Relaxed structures: Fm-3m NaBr(100) on P4/nmm ThOTe(001)

1 cell of NaBr(100) on 1 of ThOTe(001), with [01-1] along [100]; the film is strained by −0.8% and −0.8% in the plane and +0.5% along its normal. The learned potential PET-MAD placed the film on the substrate, for up to three pairs of terminations. DFT then relaxed up to 6 Å on each side of the interface, with the rest of the substrate held and the rest of the film rigid, and the same atoms of each slab alone.

The interface (7 Br, 7 Na, 6 O, 6 Te and 6 Th atoms), relaxed in r2SCAN+rVV10:
32
Lattice="4.1307 0 0 0 4.1307 0 0 0 56" pbc="T T F"
Te 2.063 0 7.183
Th 4.127 2.065 8.735
O 2.065 2.066 9.977
O 0 4.13 9.976
Th 2.063 0.001 11.244
Te 0 2.065 12.712
Te 2.065 0 14.84
Th 0 2.065 16.328
O 0 0 17.609
O 2.065 2.065 17.609
Th 2.065 0 18.89
Te 0 2.065 20.378
Te 2.065 0 22.506
Th 0 2.066 23.987
O 0 0.001 25.253
O 2.066 2.066 25.253
Th 2.065 0.001 26.524
Te 0 2.066 28.053
Br 2.062 0.007 31.032
Na 4.127 2.072 31.208
Na 2.059 0.013 34.014
Br 4.124 2.079 34.073
Br 2.057 0.017 37.003
Na 4.123 2.082 37.003
Na 2.057 0.017 39.964
Br 4.123 2.082 39.964
Br 2.057 0.017 42.925
Na 4.123 2.082 42.925
Na 2.065 0.018 45.905
Br 4.123 2.079 45.867
Na 4.125 2.079 48.775
Br 2.059 0.011 48.91

The strained slab of Fm-3m NaBr(100) alone (7 Br and 7 Na atoms), relaxed in r2SCAN+rVV10:
14
Lattice="4.1307 0 0 0 4.1307 0 0 0 32" pbc="T T F"
Br 2.05 0.034 7.058
Na 4.118 2.105 7.194
Na 2.052 0.034 10.051
Br 4.12 2.092 10.093
Br 2.054 0.026 13.035
Na 4.119 2.091 13.035
Na 2.054 0.026 15.996
Br 4.119 2.091 15.996
Br 2.054 0.026 18.957
Na 4.119 2.091 18.957
Na 2.061 0.028 21.937
Br 4.119 2.088 21.899
Na 4.122 2.088 24.807
Br 2.055 0.021 24.942
